Relaxed point defects in SrGeOSe2 (P212121)

Each is one defect in a periodic cell, named by the atoms that it adds and removes. Nearby atoms may have rearranged, and its site needn't be the most stable one. Unless it was free, the lattice is the bulk crystal's, which may come from another functional.

As in place of one Se atom (AsGe12O12Se23Sr12, charge -1), loosely relaxed in r2SCAN+rVV10:
60
Lattice="-4.613 -8.3213 0 -9.226 8.3213 0 0 0 -12.5331" pbc="T T T"
Se -8.897 3.404 -12.08
Se -4.275 3.435 -12.08
Se -4.324 -4.887 -12.021
O -9.12 -1.49 -11.997
O -4.527 -1.493 -12.025
O -9.141 6.806 -12.014
Ge -7.938 -2.834 -11.681
Ge -3.363 -2.84 -11.666
Ge -7.975 5.46 -11.651
Sr -4.333 -7.796 -10.66
Sr -4.302 0.538 -10.668
Sr -8.928 0.537 -10.61
Se -7.145 -2.043 -9.655
Se -2.558 -2.013 -9.661
Se -7.201 6.261 -9.627
Se -6.665 -6.183 -9.185
Se -6.637 2.133 -9.172
Se -11.271 2.161 -9.175
Sr -9.522 -3.589 -8.153
Sr -4.858 -3.61 -8.119
Sr -9.601 4.766 -8.054
Ge -5.848 -6.966 -7.169
Ge -5.845 1.329 -7.153
Ge -10.512 1.371 -7.138
O -4.681 -5.641 -6.819
Se -9.549 -0.697 -6.793
O -9.303 2.693 -6.802
O -4.717 2.708 -6.795
Se -9.515 7.615 -6.789
Se -4.896 -0.714 -6.731
Se -7.245 -3.409 -5.841
Se -2.671 -3.427 -5.757
O -11.622 1.529 -5.751
O -7.004 1.487 -5.771
O -2.429 1.49 -5.821
Se -7.233 4.894 -5.788
Ge -8.169 2.831 -5.403
Ge -3.553 2.847 -5.416
Ge -3.663 -5.519 -5.279
Sr -11.87 -0.476 -4.38
Sr -7.193 -0.546 -4.415
Sr -2.436 -0.439 -4.307
Se -8.947 2.018 -3.387
Se -4.376 2.076 -3.403
As -4.449 -6.424 -3.314
Se -9.493 -2.091 -2.878
Se -4.833 -2.077 -2.911
Se -9.437 6.086 -2.87
Sr -11.351 3.565 -1.969
Sr -6.584 -4.723 -1.911
Sr -6.648 3.65 -1.912
Ge -1.045 -1.39 -0.886
Ge -5.646 -1.314 -0.902
Ge -10.275 -1.316 -0.845
O -6.823 -2.658 -0.558
O -2.221 -2.729 -0.528
Se -6.598 0.738 -0.468
Se -1.998 0.669 -0.505
O -6.808 5.642 -0.489
Se -11.191 0.742 -0.396

As in place of one Se atom (AsGe12O12Se23Sr12, charge +1, atomic moments summing to 1 μB), relaxed in r2SCAN+rVV10:
60
Lattice="-4.613 -8.3213 0 -9.226 8.3213 0 0 0 -12.5331" pbc="T T T"
O -9.093 -1.528 -12.062
Se -8.957 3.424 -12.118
Se -4.314 3.409 -12.141
O -4.49 -1.489 -11.963
O -9.098 6.832 -12.021
As -4.123 -5.002 -11.689
Ge -7.954 -2.885 -11.666
Ge -7.953 5.457 -11.71
Ge -3.238 -2.742 -11.591
Sr -8.96 0.511 -10.699
Sr -4.326 0.622 -10.697
Sr -4.478 -8.067 -10.313
Se -7.129 6.208 -9.683
Se -7.197 -2.048 -9.648
Se -2.482 -1.9 -9.575
Se -6.673 -6.04 -9.161
Se -11.328 2.069 -9.19
Se -6.695 2.129 -9.191
Sr -9.49 4.647 -8.19
Sr -9.515 -3.607 -8.109
Sr -4.925 -3.5 -8.032
Ge -5.874 -6.901 -7.154
Ge -5.93 1.323 -7.17
Ge -10.533 1.303 -7.144
Se -9.489 7.685 -6.886
O -9.357 2.649 -6.821
O -4.732 2.648 -6.82
O -4.726 -5.561 -6.746
Se -9.571 -0.733 -6.695
Se -4.969 -0.711 -6.682
Se -2.554 -3.437 -5.769
O -7.05 1.497 -5.769
O -2.412 1.485 -5.768
Se -7.293 4.903 -5.813
Se -7.29 -3.468 -5.655
O -11.661 1.496 -5.744
Ge -3.569 -5.461 -5.361
Ge -8.224 2.838 -5.425
Ge -3.634 2.78 -5.4
Sr -2.594 -0.571 -4.461
Sr -11.759 -0.486 -4.31
Sr -7.154 -0.475 -4.302
Se -4.47 1.896 -3.427
Se -9.017 2.015 -3.409
Se -4.374 -6.225 -3.329
Se -9.41 -2.19 -2.91
Se -4.794 -2.193 -2.857
Se -9.468 6.28 -2.906
Sr -6.854 -4.593 -2.162
Sr -11.186 3.751 -2.04
Sr -6.662 3.592 -1.926
Ge -10.245 -1.36 -0.91
Ge -1.011 -1.251 -0.87
Ge -5.614 -1.402 -0.846
Se -6.617 0.642 -0.551
Se -11.195 0.705 -0.563
O -6.816 5.623 -0.568
O -6.704 -2.81 -0.452
O -2.185 -2.62 -0.517
Se -1.905 0.822 -0.413

As in place of one Se atom (AsGe12O12Se23Sr12, charge +3), relaxed in r2SCAN+rVV10:
60
Lattice="-4.613 -8.3213 0 -9.226 8.3213 0 0 0 -12.5331" pbc="T T T"
O -4.323 -1.515 -12.159
Se -4.249 3.426 -12.157
Se -9.127 3.499 -12.201
O -9.107 -1.487 -12.1
O -9.115 6.972 -11.985
Ge -7.922 -2.849 -11.71
Ge -8.061 5.471 -11.745
As -4.272 -5.446 -11.418
Ge -3.865 -3.03 -11.321
Sr -8.862 0.546 -10.678
Sr -4.377 0.556 -10.606
Sr -13.742 0.002 -9.901
Se -7.109 -1.977 -9.722
Se -7.146 6.06 -9.713
Se -2.626 -2.083 -9.604
Se -6.63 -6.049 -9.19
Se -11.294 1.911 -9.213
Se -6.678 2.178 -9.191
Sr -9.532 4.547 -8.23
Sr -9.481 -3.587 -8.12
Sr -4.987 -3.439 -7.902
Ge -5.942 1.393 -7.153
Ge -5.832 -6.858 -7.147
Ge -10.463 1.237 -7.149
Se -9.531 7.67 -6.873
O -4.649 -5.544 -6.767
O -9.337 2.617 -6.833
O -4.717 2.695 -6.819
Se -9.46 -0.772 -6.684
Se -4.974 -0.644 -6.73
Se -7.319 4.939 -5.864
O -11.634 1.45 -5.785
O -2.382 1.549 -5.787
Se -2.421 -3.447 -5.674
O -7.032 1.578 -5.733
Se -7.283 -3.432 -5.612
Ge -3.481 -5.473 -5.384
Ge -3.629 2.807 -5.396
Ge -8.247 2.891 -5.418
Sr -2.637 -0.508 -4.542
Sr -11.752 -0.551 -4.425
Sr -7.158 -0.395 -4.326
Se -4.377 -6.113 -3.37
Se -4.417 1.905 -3.41
Se -9.086 2.127 -3.399
Se -9.393 -2.239 -2.964
Se -4.756 -2.117 -2.935
Se -9.551 6.68 -2.724
Sr -6.88 -4.391 -2.358
Sr -11.287 4.067 -2.172
Sr -6.671 3.526 -1.92
Ge -10.231 -1.507 -0.962
Ge -5.591 -1.356 -0.933
Se -11.371 0.594 -0.884
Ge -9.028 8.024 -0.924
O -6.902 5.607 -0.602
O -6.67 -2.753 -0.496
Se -6.55 0.681 -0.499
Se -5.91 -6.783 -0.279
O -3.292 -4.291 -0.044

As in place of one Se atom (AsGe12O12Se23Sr12, atomic moments summing to 0.5 μB), loosely relaxed in r2SCAN+rVV10:
60
Lattice="-4.613 -8.3213 0 -9.226 8.3213 0 0 0 -12.5331" pbc="T T T"
As -4.243 -4.985 -11.954
O -9.124 -1.482 -12.031
O -4.511 -1.511 -11.999
Se -8.919 3.442 -12.042
Se -4.288 3.435 -12.03
O -9.115 6.848 -12.025
Ge -7.961 -2.827 -11.665
Ge -7.965 5.494 -11.663
Ge -3.321 -2.846 -11.631
Sr -8.98 0.516 -10.608
Sr -4.356 0.506 -10.615
Sr -4.465 -7.919 -10.447
Se -7.142 -2.019 -9.657
Se -2.474 -1.953 -9.651
Se -7.136 6.269 -9.649
Se -6.747 -6.139 -9.129
Se -11.322 2.132 -9.143
Se -6.687 2.138 -9.15
Sr -9.458 -3.651 -8.183
Sr -4.807 -3.651 -8.248
Sr -9.49 4.685 -8.19
Ge -5.903 -6.946 -7.142
Ge -10.489 1.34 -7.145
Ge -5.876 1.332 -7.141
O -4.71 -5.626 -6.794
Se -9.547 -0.724 -6.795
Se -4.94 -0.733 -6.78
O -9.314 2.678 -6.792
O -4.711 2.673 -6.771
Se -9.541 7.641 -6.833
Se -7.236 4.898 -5.85
Se -7.223 -3.43 -5.811
Se -2.602 -3.432 -5.842
O -11.619 1.498 -5.744
O -7.012 1.487 -5.746
O -2.399 1.5 -5.728
Ge -3.563 -5.474 -5.405
Ge -8.169 2.847 -5.403
Ge -3.569 2.851 -5.382
Sr -11.854 -0.563 -4.439
Sr -7.238 -0.562 -4.413
Sr -2.641 -0.566 -4.438
Se -4.339 -6.293 -3.395
Se -4.354 2.035 -3.372
Se -8.953 2.055 -3.381
Se -9.517 -2.098 -2.887
Se -4.874 -2.133 -2.895
Se -9.509 6.233 -2.897
Sr -6.611 -4.74 -1.901
Sr -11.232 3.658 -1.938
Sr -6.594 3.595 -1.843
Ge -10.298 -1.296 -0.865
Ge -5.643 -1.348 -0.863
Ge -1.057 -1.296 -0.86
O -6.784 -2.723 -0.502
O -2.199 -2.664 -0.518
O -6.824 5.65 -0.522
Se -6.608 0.694 -0.438
Se -2.019 0.738 -0.404
Se -11.24 0.753 -0.416

As in place of one Se atom (AsGe12O12Se23Sr12, charge +2, atomic moments summing to 0.6 μB), loosely relaxed in r2SCAN+rVV10:
60
Lattice="-4.613 -8.3213 0 -9.226 8.3213 0 0 0 -12.5331" pbc="T T T"
As -3.634 -6.511 -12.351
Se -9.12 3.429 -12.148
Se -4.233 3.38 -12.101
O -9.148 -1.54 -11.995
O -4.416 -1.357 -12.043
O -8.986 6.863 -11.956
Ge -3.334 -2.867 -11.773
Ge -7.93 -2.886 -11.632
Ge -7.995 5.362 -11.625
Sr -8.922 0.537 -10.659
Sr -4.443 0.501 -10.463
Sr -0.02 -0.019 -9.919
Se -2.531 -2.001 -9.652
Se -7.164 -1.993 -9.635
Se -7.134 6.075 -9.611
Se -6.713 -6.047 -9.174
Se -11.378 1.981 -9.211
Se -6.736 2.187 -9.132
Sr -9.583 4.637 -8.173
Sr -9.481 -3.6 -8.068
Sr -4.895 -3.477 -8.074
Ge -10.526 1.28 -7.166
Ge -5.918 -6.864 -7.148
Ge -5.966 1.374 -7.117
O -4.74 -5.533 -6.785
O -9.372 2.643 -6.842
O -4.761 2.686 -6.755
Se -9.542 7.703 -6.821
Se -9.518 -0.729 -6.681
Se -4.995 -0.676 -6.725
O -11.683 1.495 -5.791
O -2.433 1.527 -5.75
Se -7.337 4.945 -5.822
Se -2.54 -3.44 -5.716
O -7.071 1.553 -5.71
Se -7.294 -3.446 -5.595
Ge -3.585 -5.466 -5.403
Ge -8.275 2.886 -5.425
Ge -3.655 2.804 -5.343
Sr -2.61 -0.542 -4.503
Sr -11.692 -0.443 -4.336
Sr -7.195 -0.426 -4.295
Se -4.44 -6.168 -3.384
Se -4.443 1.886 -3.363
Se -9.14 2.101 -3.43
Se -9.405 -2.258 -2.881
Se -4.826 -2.093 -2.863
Se -9.362 6.338 -2.93
Sr -11.354 4.074 -2.272
Sr -6.909 -4.421 -2.239
Sr -6.73 3.514 -1.931
Se -11.156 0.691 -1.104
Ge -10.257 -1.548 -0.863
Ge -0.813 -1.242 -0.862
Ge -5.633 -1.305 -0.828
O -2.168 -2.38 -0.609
Se -6.7 0.701 -0.499
O -6.852 5.505 -0.497
O -6.71 -2.729 -0.437
Se -1.314 1.071 -0.424
